Relaxed structures from a DFT study of interstitial C at the C core of the basal 90° Shockley partial in SiC (P63mc)

They can include metastable forms and reference structures, such as a clean host or a free molecule. Learned potentials proposed many of the starting structures, and made any amorphous part.

The defect in the dipole's cell (C449Si448, charge +2), relaxed in r2SCAN:
897
Lattice="19.5527 -20.1928 -1.5565 17.7566 20.1928 1.5522 0 0 12.3107" pbc="T T T"
C 17.569 -17.965 -0.016
Si 19.359 -17.339 -0.013
C 19.446 -15.447 -0.013
Si 15.935 -14.795 -0.013
Si 21.234 -14.817 -0.013
C 15.968 -12.908 -0.012
C 21.279 -12.917 -0.014
Si 14.205 -12.279 -0.011
Si 19.509 -12.286 -0.013
Si 24.845 -12.302 -0.018
C 14.207 -10.408 -0.011
C 19.521 -10.395 -0.012
C 24.863 -10.394 -0.014
Si 12.433 -9.8 -0.011
Si 17.744 -9.768 -0.011
Si 23.082 -9.753 -0.012
Si 28.432 -9.764 -0.015
C 12.422 -7.928 -0.015
C 17.726 -7.876 -0.01
C 23.078 -7.842 -0.01
C 28.443 -7.834 -0.009
Si 8.886 -7.346 -0.015
Si 14.184 -7.299 -0.012
Si 19.495 -7.243 -0.01
Si 24.86 -7.2 -0.009
Si 30.236 -7.212 -0.017
C 8.896 -5.482 -0.023
C 14.151 -5.424 -0.013
C 19.445 -5.352 -0.009
C 24.833 -5.286 -0.005
C 30.263 -5.292 -0.022
Si 10.668 -4.923 -0.02
Si 5.419 -4.786 -0.005
Si 15.895 -4.76 -0.01
Si 21.209 -4.708 -0.01
Si 32.084 -4.695 -0.013
Si 26.622 -4.625 0.028
C 10.684 -3.09 -0.029
C 5.508 -2.892 0.002
C 15.802 -2.868 -0.01
C 21.096 -2.811 -0.013
C 32.162 -2.787 -0.018
Si 8.993 -2.479 -0.006
Si 14.028 -2.274 -0.007
Si 3.783 -2.225 0.002
Si 19.278 -2.2 -0.008
Si 24.652 -2.123 0.01
Si 30.376 -2.117 -0.03
C 13.837 -0.385 0.002
C 3.964 -0.327 0.008
C 19.066 -0.314 -0.005
C 35.997 -0.304 -0.009
C 26.569 -2.686 0.085
C 9.706 -0.514 0.45
Si 27.181 0.545 0.351
C 11.059 -0.58 1.329
Si 25.068 0.54 1.416
C 20.218 -17.976 1.529
Si 22.023 -17.353 1.533
C 22.108 -15.459 1.528
C 16.799 -15.433 1.525
Si 18.578 -14.806 1.525
Si 23.906 -14.838 1.526
C 13.323 -12.885 1.528
C 18.62 -12.912 1.526
C 23.947 -12.93 1.524
Si 16.855 -12.283 1.526
Si 22.172 -12.289 1.525
C 11.55 -10.413 1.53
C 16.861 -10.401 1.527
C 22.189 -10.39 1.527
C 27.538 -10.408 1.524
Si 9.774 -9.808 1.531
Si 15.088 -9.783 1.529
Si 20.408 -9.761 1.528
Si 25.759 -9.753 1.526
C 9.77 -7.942 1.525
C 15.07 -7.901 1.529
C 20.395 -7.861 1.529
C 25.764 -7.831 1.529
Si 11.542 -7.346 1.531
Si 16.832 -7.263 1.53
Si 22.17 -7.225 1.529
Si 27.551 -7.192 1.534
C 11.532 -5.488 1.53
C 6.27 -5.434 1.53
C 16.784 -5.377 1.531
C 22.124 -5.329 1.53
C 27.559 -5.27 1.544
Si 8.04 -4.867 1.519
Si 13.273 -4.823 1.527
Si 18.537 -4.729 1.53
Si 23.897 -4.678 1.532
Si 29.386 -4.663 1.531
C 8.095 -2.986 1.507
C 2.897 -2.855 1.542
C 13.217 -2.941 1.524
C 18.424 -2.835 1.531
C 23.783 -2.781 1.532
C 29.454 -2.761 1.531
Si 11.46 -2.417 1.505
Si 6.398 -2.266 1.528
Si 16.623 -2.224 1.538
Si 21.946 -2.176 1.53
Si 33.115 -2.179 1.526
C 6.599 -0.368 1.524
C 1.331 -0.311 1.545
C 21.702 -0.292 1.527
C 33.348 -0.283 1.503
Si 8.398 0.246 1.537
Si 19.899 0.33 1.536
Si 35.154 0.338 1.524
Si 29.926 0.4 1.516
C 8.758 2.105 1.493
C 3.329 2.204 1.544
C 14.368 2.16 1.544
C 19.725 2.221 1.538
C 24.912 2.385 1.55
Si 10.655 2.671 1.518
Si 5.144 2.821 1.539
Si 16.145 2.815 1.541
Si 21.466 2.871 1.538
Si 31.855 2.897 1.541
C 10.639 4.603 1.528
C 5.23 4.714 1.537
C 16.057 4.704 1.54
C 21.393 4.753 1.544
C 31.916 4.779 1.542
Si 7.036 5.321 1.521
Si 12.436 5.282 1.536
Si 17.83 5.354 1.541
Si 28.423 5.461 1.548
C 7.069 7.236 1.531
C 12.427 7.202 1.54
C 17.793 7.249 1.543
C 23.117 7.289 1.549
C 28.423 7.323 1.544
Si 10.646 7.846 1.538
Si 16.006 7.864 1.543
Si 21.339 7.894 1.546
C 10.655 9.765 1.542
C 16.005 9.76 1.545
C 21.331 9.774 1.545
C 26.643 9.781 1.545
Si 14.228 10.396 1.544
Si 19.559 10.402 1.545
Si 24.868 10.392 1.546
C 14.253 12.305 1.546
C 19.579 12.295 1.546
C 24.87 12.264 1.545
Si 16.043 12.928 1.547
Si 21.354 12.911 1.547
C 16.099 14.824 1.549
C 21.401 14.798 1.549
Si 17.895 15.452 1.55
Si 16.254 17.993 1.55
Si 27.66 -2.104 1.598
C 16.396 -0.339 1.553
Si 3.131 0.315 1.551
Si 14.569 0.27 1.573
C 30.079 2.288 1.555
Si 26.66 2.999 1.597
C 26.662 4.849 1.572
Si 23.142 5.41 1.551
Si 26.649 7.92 1.551
C 18.006 17.35 1.553
C 28.153 -0.243 1.714
Si 24.687 -2.125 3.042
C 8.903 -0.56 3.032
C 30.797 -0.252 3.015
C 24.414 -0.238 3
Si 22.553 0.365 3.047
C 17.564 -17.964 3.063
Si 19.356 -17.337 3.065
C 19.443 -15.446 3.065
Si 15.945 -14.782 3.065
Si 21.231 -14.816 3.065
C 15.974 -12.9 3.066
C 21.277 -12.916 3.064
Si 14.207 -12.281 3.069
Si 19.507 -12.286 3.065
Si 24.846 -12.301 3.062
C 14.209 -10.41 3.069
C 19.52 -10.395 3.066
C 24.864 -10.392 3.065
Si 12.435 -9.804 3.069
Si 17.743 -9.769 3.067
Si 23.082 -9.752 3.065
Si 28.432 -9.762 3.066
C 12.426 -7.937 3.068
C 17.725 -7.877 3.069
C 23.078 -7.842 3.067
C 28.443 -7.832 3.073
Si 8.891 -7.345 3.064
Si 14.183 -7.299 3.069
Si 19.493 -7.243 3.068
Si 24.86 -7.2 3.067
Si 30.237 -7.211 3.075
C 8.9 -5.483 3.056
C 14.148 -5.423 3.07
C 19.442 -5.353 3.069
C 24.836 -5.288 3.067
C 30.264 -5.292 3.082
Si 10.659 -4.881 3.068
Si 5.426 -4.783 3.072
Si 15.886 -4.755 3.07
Si 21.206 -4.709 3.068
Si 32.089 -4.702 3.073
Si 26.625 -4.627 3.073
C 10.667 -3.013 3.069
C 5.526 -2.884 3.072
C 15.778 -2.861 3.072
C 21.089 -2.815 3.068
C 32.18 -2.803 3.077
C 26.576 -2.69 3.073
Si 8.94 -2.388 3.054
Si 13.984 -2.268 3.077
Si 3.797 -2.225 3.08
Si 19.272 -2.201 3.07
Si 30.408 -2.123 3.069
C 13.616 -0.396 3.084
C 3.989 -0.328 3.088
C 19.053 -0.316 3.068
C 35.993 -0.302 3.072
Si 11.629 0.151 3.098
Si 0.495 0.326 3.089
Si 5.789 0.282 3.1
Si 17.249 0.307 3.077
Si 32.556 0.365 3.053
C 11.585 2.059 3.065
C 6.03 2.169 3.078
C 17.066 2.199 3.074
C 22.354 2.25 3.078
C 32.701 2.255 3.075
C 27.522 2.376 3.143
Si 13.412 2.745 3.073
Si 7.866 2.78 3.051
Si 18.821 2.844 3.074
Si 24.067 2.936 3.1
Si 34.479 2.873 3.074
Si 29.274 3.001 3.088
C 7.926 4.673 3.06
C 13.348 4.65 3.075
C 18.736 4.73 3.078
C 24.028 4.805 3.099
C 29.295 4.849 3.082
Si 9.74 5.272 3.07
Si 15.138 5.319 3.077
Si 20.495 5.378 3.081
Si 31.066 5.436 3.081
Si 25.779 5.45 3.106
C 9.751 7.201 3.076
C 15.111 7.226 3.08
C 20.461 7.267 3.083
C 25.768 7.315 3.093
Si 13.323 7.848 3.079
Si 7.972 7.865 3.075
Si 18.679 7.88 3.082
Si 23.992 7.911 3.088
Si 29.309 7.918 3.084
C 13.329 9.758 3.081
C 18.673 9.768 3.083
C 23.985 9.778 3.085
Si 11.552 10.413 3.081
Si 16.898 10.398 3.082
Si 22.213 10.4 3.085
C 11.57 12.339 3.084
C 16.923 12.298 3.084
C 22.224 12.284 3.085
Si 13.368 12.946 3.083
Si 18.704 12.923 3.085
Si 23.996 12.882 3.084
C 13.414 14.849 3.085
C 18.761 14.815 3.088
Si 20.546 15.441 3.089
Si 15.225 15.465 3.087
C 15.327 17.366 3.087
Si 18.911 17.985 3.093
Si 27.861 0.57 3.426
Si 8.41 0.244 4.543
Si 29.978 0.541 4.486
C 20.217 -17.975 4.603
Si 22.02 -17.35 4.607
C 22.106 -15.457 4.603
C 16.796 -15.435 4.603
Si 18.576 -14.806 4.604
Si 23.904 -14.835 4.601
C 13.32 -12.892 4.608
C 18.619 -12.912 4.604
C 23.945 -12.928 4.6
Si 16.854 -12.282 4.606
Si 22.171 -12.288 4.602
C 11.551 -10.415 4.609
C 16.861 -10.401 4.607
C 22.189 -10.389 4.604
C 27.538 -10.406 4.603
Si 9.775 -9.812 4.607
Si 15.087 -9.782 4.608
Si 20.408 -9.759 4.605
Si 25.759 -9.75 4.604
C 9.773 -7.949 4.601
C 15.069 -7.899 4.609
C 20.396 -7.859 4.606
C 25.762 -7.828 4.607
Si 11.541 -7.343 4.605
Si 16.831 -7.262 4.607
Si 22.173 -7.222 4.606
Si 27.546 -7.182 4.612
C 11.529 -5.485 4.605
C 6.269 -5.444 4.606
C 16.782 -5.376 4.608
C 22.131 -5.324 4.606
C 27.537 -5.246 4.623
Si 8.04 -4.872 4.598
Si 13.267 -4.816 4.612
Si 18.535 -4.729 4.607
Si 23.908 -4.671 4.605
Si 29.341 -4.613 4.608
C 8.094 -3.013 4.575
C 2.903 -2.852 4.619
C 13.207 -2.933 4.621
C 18.419 -2.835 4.607
C 23.817 -2.765 4.597
C 29.337 -2.635 4.603
Si 6.412 -2.277 4.618
Si 16.618 -2.222 4.608
Si 21.958 -2.174 4.6
Si 33.127 -2.179 4.607
C 1.36 -0.312 4.631
C 16.386 -0.337 4.6
C 21.706 -0.292 4.579
C 33.351 -0.284 4.604
Si 14.553 0.27 4.6
Si 19.898 0.33 4.596
Si 35.154 0.339 4.613
Si 25.117 0.395 4.592
C 8.769 2.113 4.57
C 3.349 2.199 4.633
C 14.374 2.163 4.603
C 19.72 2.221 4.611
C 24.956 2.288 4.629
C 30.131 2.386 4.62
Si 10.658 2.68 4.608
Si 5.173 2.802 4.638
Si 16.147 2.815 4.608
Si 21.46 2.871 4.614
Si 31.887 2.938 4.616
C 10.644 4.612 4.612
C 5.24 4.703 4.624
C 16.06 4.705 4.614
C 21.39 4.754 4.619
C 26.659 4.836 4.647
C 31.934 4.806 4.618
Si 7.043 5.32 4.613
Si 12.441 5.286 4.614
Si 17.831 5.354 4.616
Si 23.136 5.422 4.626
Si 28.422 5.45 4.631
C 7.071 7.237 4.615
C 12.43 7.206 4.618
C 17.794 7.25 4.619
C 23.113 7.296 4.626
C 28.423 7.315 4.625
Si 10.648 7.851 4.614
Si 16.008 7.865 4.617
Si 21.337 7.897 4.623
Si 26.65 7.917 4.629
C 10.656 9.769 4.619
C 16.006 9.762 4.619
C 21.329 9.775 4.622
C 26.644 9.777 4.623
Si 14.229 10.399 4.619
Si 19.559 10.403 4.622
Si 24.869 10.39 4.623
C 14.253 12.308 4.622
C 19.579 12.296 4.624
C 24.872 12.263 4.621
Si 16.043 12.929 4.623
Si 21.354 12.913 4.624
C 16.099 14.825 4.625
C 21.405 14.801 4.626
Si 17.896 15.454 4.627
C 18.006 17.353 4.631
Si 16.253 17.994 4.628
Si 11.443 -2.397 4.651
Si 27.388 -2.075 4.666
C 6.617 -0.375 4.658
Si 3.181 0.309 4.65
Si 26.663 2.98 4.67
C 26.896 -0.235 4.779
C 10.998 -0.571 4.864
C 9.504 -0.565 5.714
C 17.565 -17.965 6.137
Si 19.355 -17.337 6.139
C 19.443 -15.446 6.141
Si 15.935 -14.795 6.143
Si 21.229 -14.814 6.14
C 15.968 -12.907 6.144
C 21.276 -12.915 6.141
Si 14.205 -12.279 6.145
Si 19.507 -12.285 6.142
Si 24.846 -12.3 6.138
C 14.207 -10.408 6.146
C 19.52 -10.394 6.143
C 24.864 -10.392 6.141
Si 12.433 -9.8 6.148
Si 17.744 -9.767 6.145
Si 23.082 -9.752 6.143
Si 28.433 -9.76 6.141
C 12.422 -7.929 6.149
C 17.726 -7.876 6.145
C 23.078 -7.842 6.145
C 28.444 -7.832 6.146
Si 8.89 -7.359 6.138
Si 14.181 -7.294 6.149
Si 19.495 -7.242 6.145
Si 24.86 -7.199 6.146
Si 30.237 -7.21 6.138
C 8.903 -5.511 6.126
C 19.445 -5.351 6.145
C 30.263 -5.291 6.134
Si 5.418 -4.8 6.143
Si 15.89 -4.756 6.149
Si 21.208 -4.707 6.144
Si 32.084 -4.695 6.143
C 5.509 -2.91 6.142
C 21.095 -2.81 6.14
C 32.162 -2.787 6.137
Si 8.995 -2.393 6.057
Si 19.275 -2.199 6.142
Si 30.376 -2.117 6.125
C 19.06 -0.313 6.139
C 24.254 -0.259 6.103
C 36.003 -0.303 6.145
C 30.637 -0.222 6.079
Si 17.242 0.309 6.142
Si 22.496 0.358 6.128
Si 32.496 0.372 6.123
C 11.681 2.114 6.136
C 17.062 2.2 6.149
C 22.346 2.25 6.149
Si 7.939 2.752 6.139
Si 13.46 2.789 6.143
C 7.946 4.663 6.149
Si 9.752 5.287 6.15
C 14.146 -5.417 6.153
C 24.833 -5.285 6.15
Si 10.661 -4.905 6.154
Si 26.622 -4.624 6.183
C 10.673 -3.076 6.171
C 15.793 -2.863 6.153
C 26.569 -2.685 6.24
Si 14.013 -2.263 6.157
Si 3.801 -2.229 6.164
Si 24.652 -2.122 6.164
C 13.795 -0.376 6.165
C 4.057 -0.335 6.212
Si 12.004 0.222 6.206
Si 0.495 0.327 6.159
C 6.085 2.155 6.189
C 32.689 2.255 6.152
C 27.511 2.357 6.221
Si 18.82 2.842 6.151
Si 24.063 2.94 6.151
Si 34.473 2.87 6.154
Si 29.265 2.953 6.174
C 13.376 4.681 6.152
C 18.736 4.729 6.155
C 24.025 4.806 6.159
C 29.289 4.82 6.168
Si 15.155 5.335 6.153
Si 20.495 5.377 6.158
Si 25.778 5.448 6.18
Si 31.06 5.426 6.159
C 9.754 7.211 6.154
C 15.12 7.236 6.157
C 20.461 7.266 6.161
C 25.768 7.313 6.17
Si 7.973 7.87 6.154
Si 13.331 7.856 6.154
Si 18.68 7.881 6.159
Si 23.992 7.909 6.165
Si 29.309 7.918 6.162
C 13.333 9.761 6.157
C 18.673 9.769 6.16
C 23.984 9.776 6.162
Si 11.555 10.41 6.158
Si 16.898 10.399 6.159
Si 22.212 10.398 6.161
C 11.576 12.329 6.162
C 16.922 12.299 6.161
C 22.223 12.28 6.162
Si 13.371 12.944 6.163
Si 18.704 12.923 6.163
Si 23.995 12.877 6.16
C 13.42 14.846 6.166
C 18.761 14.815 6.164
Si 20.547 15.441 6.166
Si 15.228 15.464 6.165
C 15.335 17.364 6.167
Si 18.918 17.985 6.172
Si 5.925 0.259 6.257
Si 27.181 0.545 6.508
Si 9.468 0.216 7.438
Si 8.037 -4.882 7.643
C 8.081 -3.035 7.58
Si 25.068 0.539 7.571
C 8.973 2.105 7.609
C 20.211 -17.975 7.678
Si 22.014 -17.348 7.677
C 22.104 -15.455 7.677
C 16.799 -15.434 7.68
Si 18.577 -14.806 7.68
Si 23.901 -14.832 7.671
C 13.323 -12.886 7.684
C 18.619 -12.912 7.681
C 23.944 -12.927 7.675
Si 16.854 -12.283 7.682
Si 22.17 -12.287 7.679
C 11.549 -10.414 7.687
C 16.861 -10.401 7.683
C 22.189 -10.389 7.681
C 27.539 -10.406 7.68
Si 9.774 -9.807 7.689
Si 15.088 -9.783 7.684
Si 20.408 -9.76 7.682
Si 25.759 -9.751 7.681
C 9.77 -7.941 7.686
C 15.072 -7.901 7.685
C 20.395 -7.861 7.683
C 25.764 -7.83 7.684
Si 11.54 -7.337 7.692
Si 16.833 -7.262 7.684
Si 22.17 -7.225 7.683
Si 27.551 -7.191 7.689
C 11.527 -5.475 7.698
C 6.263 -5.448 7.684
C 16.787 -5.377 7.686
C 22.125 -5.329 7.684
C 27.559 -5.269 7.7
Si 13.261 -4.799 7.689
Si 18.54 -4.729 7.684
Si 23.897 -4.678 7.686
Si 29.386 -4.663 7.687
C 2.899 -2.863 7.696
C 13.196 -2.907 7.699
C 18.43 -2.835 7.684
C 23.783 -2.781 7.687
C 29.453 -2.761 7.686
Si 6.385 -2.351 7.692
Si 11.433 -2.318 7.688
Si 16.634 -2.221 7.688
Si 21.946 -2.176 7.683
Si 33.115 -2.179 7.68
C 1.341 -0.313 7.697
C 16.42 -0.335 7.694
C 21.7 -0.292 7.679
C 33.345 -0.284 7.656
Si 3.147 0.312 7.709
Si 14.614 0.284 7.705
Si 19.896 0.33 7.684
Si 35.151 0.338 7.674
Si 29.926 0.4 7.671
C 3.339 2.203 7.7
C 14.387 2.175 7.692
C 19.722 2.222 7.69
C 30.078 2.288 7.71
C 24.911 2.385 7.705
Si 5.164 2.811 7.697
Si 10.759 2.766 7.674
Si 16.157 2.823 7.691
Si 21.464 2.871 7.692
Si 31.854 2.896 7.696
C 5.236 4.709 7.693
C 10.687 4.663 7.688
C 16.066 4.712 7.694
C 21.392 4.753 7.698
C 26.661 4.848 7.727
C 31.916 4.778 7.697
Si 7.043 5.322 7.678
Si 12.469 5.317 7.692
Si 17.836 5.358 7.695
Si 23.142 5.41 7.706
Si 28.423 5.46 7.703
C 7.07 7.238 7.69
C 12.441 7.225 7.695
C 17.797 7.252 7.698
C 23.117 7.288 7.704
C 28.423 7.322 7.7
Si 10.652 7.854 7.694
Si 16.011 7.87 7.697
Si 21.339 7.893 7.7
Si 26.649 7.919 7.707
C 10.657 9.771 7.698
C 16.007 9.764 7.699
C 21.33 9.771 7.7
C 26.644 9.779 7.702
Si 14.229 10.399 7.699
Si 19.558 10.4 7.7
Si 24.867 10.389 7.701
C 14.254 12.307 7.701
C 19.577 12.293 7.701
C 24.87 12.258 7.699
Si 16.043 12.928 7.702
Si 21.351 12.907 7.701
C 16.1 14.824 7.704
C 21.399 14.792 7.702
Si 17.897 15.452 7.705
C 18.009 17.35 7.708
Si 16.257 17.993 7.705
Si 27.66 -2.104 7.754
C 11.223 -0.427 7.752
Si 26.66 2.999 7.752
C 6.762 -0.513 7.894
C 28.152 -0.243 7.87
C 8.283 -0.522 8.63
Si 8.83 -2.35 9.103
Si 7.933 2.732 9.145
C 17.563 -17.965 9.217
Si 19.354 -17.337 9.218
C 19.443 -15.446 9.219
Si 15.945 -14.783 9.221
Si 21.229 -14.815 9.217
C 15.974 -12.9 9.222
C 21.277 -12.915 9.218
Si 14.207 -12.281 9.224
Si 19.507 -12.286 9.22
Si 24.847 -12.303 9.213
C 14.209 -10.41 9.224
C 19.52 -10.395 9.222
C 24.865 -10.394 9.219
Si 12.436 -9.803 9.224
Si 17.744 -9.77 9.222
Si 23.083 -9.753 9.22
Si 28.432 -9.762 9.221
C 12.428 -7.936 9.222
C 17.727 -7.878 9.223
C 23.078 -7.842 9.222
C 28.443 -7.832 9.229
Si 8.887 -7.335 9.221
Si 14.185 -7.295 9.221
Si 19.495 -7.243 9.223
Si 24.86 -7.2 9.223
Si 30.237 -7.211 9.231
C 8.887 -5.466 9.21
C 14.152 -5.417 9.221
C 19.445 -5.353 9.224
C 24.835 -5.288 9.223
C 30.264 -5.292 9.238
Si 5.418 -4.806 9.231
Si 10.635 -4.844 9.211
Si 15.894 -4.755 9.224
Si 21.208 -4.709 9.223
Si 32.089 -4.702 9.228
Si 26.624 -4.626 9.228
C 5.514 -2.925 9.245
C 10.594 -2.944 9.213
C 15.799 -2.861 9.227
C 21.093 -2.815 9.222
C 32.179 -2.803 9.232
C 26.575 -2.689 9.228
Si 14.022 -2.254 9.227
Si 3.791 -2.24 9.237
Si 19.279 -2.201 9.224
Si 24.686 -2.124 9.197
Si 30.408 -2.123 9.224
C 19.064 -0.316 9.221
C 30.796 -0.252 9.17
C 35.985 -0.302 9.221
C 24.411 -0.239 9.155
Si 0.481 0.326 9.231
Si 17.267 0.311 9.228
Si 22.55 0.364 9.201
Si 32.556 0.365 9.207
C 6.056 2.144 9.218
C 11.681 2.118 9.237
C 17.07 2.203 9.231
C 22.352 2.25 9.233
C 32.7 2.254 9.23
Si 13.468 2.79 9.238
Si 18.824 2.846 9.23
Si 34.478 2.872 9.228
Si 29.274 3 9.244
C 7.946 4.647 9.196
C 13.378 4.682 9.233
C 18.738 4.732 9.234
C 29.295 4.849 9.238
Si 9.754 5.281 9.223
Si 15.158 5.337 9.235
Si 20.497 5.379 9.237
Si 31.066 5.435 9.236
C 9.753 7.207 9.232
C 15.121 7.238 9.236
C 20.462 7.267 9.239
C 25.768 7.315 9.249
Si 7.973 7.869 9.229
Si 13.331 7.858 9.237
Si 18.681 7.881 9.237
Si 23.992 7.91 9.244
Si 29.308 7.917 9.24
C 13.331 9.764 9.239
C 18.673 9.768 9.239
C 23.984 9.777 9.241
Si 11.553 10.415 9.238
Si 16.898 10.399 9.239
Si 22.211 10.397 9.24
C 11.57 12.34 9.24
C 16.922 12.298 9.24
C 22.221 12.278 9.24
Si 13.369 12.946 9.24
Si 18.703 12.921 9.241
Si 23.993 12.874 9.237
C 13.414 14.849 9.24
C 18.76 14.812 9.243
Si 20.546 15.434 9.243
Si 15.225 15.464 9.241
C 15.327 17.365 9.24
Si 18.915 17.982 9.247
C 13.784 -0.368 9.262
C 3.972 -0.34 9.252
Si 11.963 0.229 9.262
Si 5.765 0.255 9.273
C 27.522 2.375 9.299
Si 24.066 2.936 9.255
C 24.027 4.804 9.255
Si 25.778 5.45 9.262
Si 27.861 0.569 9.581
Si 8.331 0.233 10.382
Si 29.979 0.54 10.641
Si 23.903 -14.835 10.749
C 11.527 -5.473 10.739
Si 8.039 -4.842 10.749
C 8.099 -2.933 10.743
C 21.706 -0.292 10.736
Si 25.116 0.395 10.748
C 8.781 2.079 10.701
Si 7.043 5.309 10.746
C 20.215 -17.976 10.756
Si 22.016 -17.349 10.755
C 22.106 -15.457 10.755
C 16.798 -15.436 10.759
Si 18.577 -14.808 10.76
C 13.32 -12.891 10.763
C 18.62 -12.913 10.76
C 23.946 -12.929 10.753
Si 16.855 -12.283 10.761
Si 22.172 -12.289 10.757
C 11.549 -10.412 10.763
C 16.862 -10.401 10.762
C 22.189 -10.39 10.759
C 27.537 -10.41 10.756
Si 9.774 -9.806 10.763
Si 15.089 -9.783 10.761
Si 20.409 -9.76 10.76
Si 25.759 -9.753 10.759
C 9.77 -7.937 10.758
C 15.072 -7.901 10.76
C 20.397 -7.859 10.762
C 25.762 -7.829 10.762
Si 11.541 -7.338 10.75
Si 16.834 -7.263 10.761
Si 22.173 -7.223 10.762
Si 27.546 -7.183 10.768
C 6.274 -5.432 10.769
C 16.787 -5.378 10.762
C 22.132 -5.324 10.762
C 27.537 -5.246 10.778
Si 13.272 -4.818 10.757
Si 18.54 -4.73 10.762
Si 23.908 -4.671 10.761
Si 29.341 -4.613 10.763
C 2.893 -2.86 10.773
C 13.215 -2.93 10.758
C 18.431 -2.837 10.763
C 23.817 -2.765 10.753
C 29.337 -2.635 10.759
Si 11.458 -2.406 10.754
Si 6.384 -2.273 10.783
Si 16.639 -2.223 10.765
Si 21.958 -2.175 10.756
Si 33.126 -2.179 10.762
Si 27.387 -2.075 10.821
C 11.205 -0.504 10.828
C 6.603 -0.38 10.83
C 1.324 -0.313 10.773
C 16.438 -0.336 10.769
C 33.35 -0.285 10.758
Si 3.122 0.313 10.781
Si 14.645 0.285 10.775
Si 19.898 0.33 10.755
Si 35.151 0.338 10.766
C 3.333 2.203 10.768
C 14.396 2.175 10.777
C 19.72 2.221 10.769
C 24.955 2.288 10.784
C 30.132 2.386 10.775
Si 10.69 2.68 10.754
Si 5.156 2.816 10.757
Si 16.163 2.825 10.774
Si 21.46 2.87 10.77
Si 31.887 2.937 10.772
Si 26.663 2.98 10.826
C 10.647 4.609 10.766
C 5.233 4.71 10.761
C 16.068 4.712 10.774
C 21.391 4.754 10.776
C 26.659 4.836 10.803
C 31.934 4.806 10.774
Si 12.447 5.291 10.769
Si 17.837 5.358 10.775
Si 23.136 5.422 10.783
Si 28.422 5.45 10.786
C 7.071 7.23 10.762
C 12.43 7.209 10.772
C 17.797 7.253 10.776
C 23.114 7.296 10.782
C 28.423 7.315 10.78
Si 10.648 7.85 10.772
Si 16.01 7.869 10.776
Si 21.337 7.897 10.779
Si 26.649 7.918 10.785
C 10.656 9.768 10.775
C 16.007 9.764 10.777
C 21.329 9.774 10.779
C 26.644 9.779 10.78
Si 14.229 10.399 10.778
Si 19.558 10.401 10.778
Si 24.869 10.392 10.779
C 14.253 12.308 10.779
C 19.576 12.292 10.78
C 24.871 12.266 10.778
Si 16.043 12.928 10.779
Si 21.351 12.906 10.779
C 16.099 14.824 10.78
C 21.398 14.789 10.782
Si 17.895 15.452 10.781
C 18.004 17.351 10.783
Si 16.251 17.993 10.78
C 26.894 -0.235 10.934
C 9.84 -0.383 11.361
C 30.639 -0.222 12.235
C 24.254 -0.26 12.259
Si 12.076 0.211 12.314
Si 0.485 0.326 12.314
Si 5.76 0.297 12.324
Si 17.252 0.308 12.318
Si 22.496 0.358 12.285
Si 32.498 0.372 12.279
C 11.664 2.083 12.302
C 6.018 2.175 12.303
C 17.066 2.2 12.315
C 22.346 2.249 12.306
C 32.691 2.255 12.309
Si 7.863 2.747 12.261
Si 13.451 2.786 12.31
Si 18.823 2.842 12.312
Si 24.063 2.94 12.306
Si 34.475 2.869 12.31
Si 29.266 2.953 12.33
C 7.928 4.653 12.284
C 13.367 4.674 12.309
C 18.737 4.729 12.314
C 24.026 4.806 12.314
C 29.289 4.821 12.323
Si 9.738 5.269 12.3
Si 15.15 5.332 12.311
Si 20.496 5.377 12.316
Si 25.778 5.448 12.335
Si 31.06 5.426 12.315
C 9.75 7.199 12.308
C 15.116 7.233 12.313
C 20.461 7.266 12.318
C 25.767 7.314 12.325
Si 13.326 7.848 12.313
Si 7.971 7.864 12.305
Si 18.68 7.881 12.317
Si 23.992 7.91 12.321
Si 29.308 7.919 12.317
C 13.331 9.756 12.315
C 18.673 9.768 12.318
C 23.985 9.778 12.318
Si 11.554 10.408 12.315
Si 16.898 10.398 12.317
Si 22.214 10.4 12.318
C 11.576 12.327 12.318
C 16.922 12.298 12.318
C 22.226 12.285 12.318
Si 13.371 12.943 12.319
Si 18.703 12.922 12.319
Si 23.999 12.883 12.318
C 13.42 14.845 12.322
C 18.759 14.813 12.32
Si 20.543 15.436 12.321
Si 15.227 15.463 12.32
C 15.334 17.364 12.322
Si 18.908 17.983 12.323
C 27.511 2.357 12.376
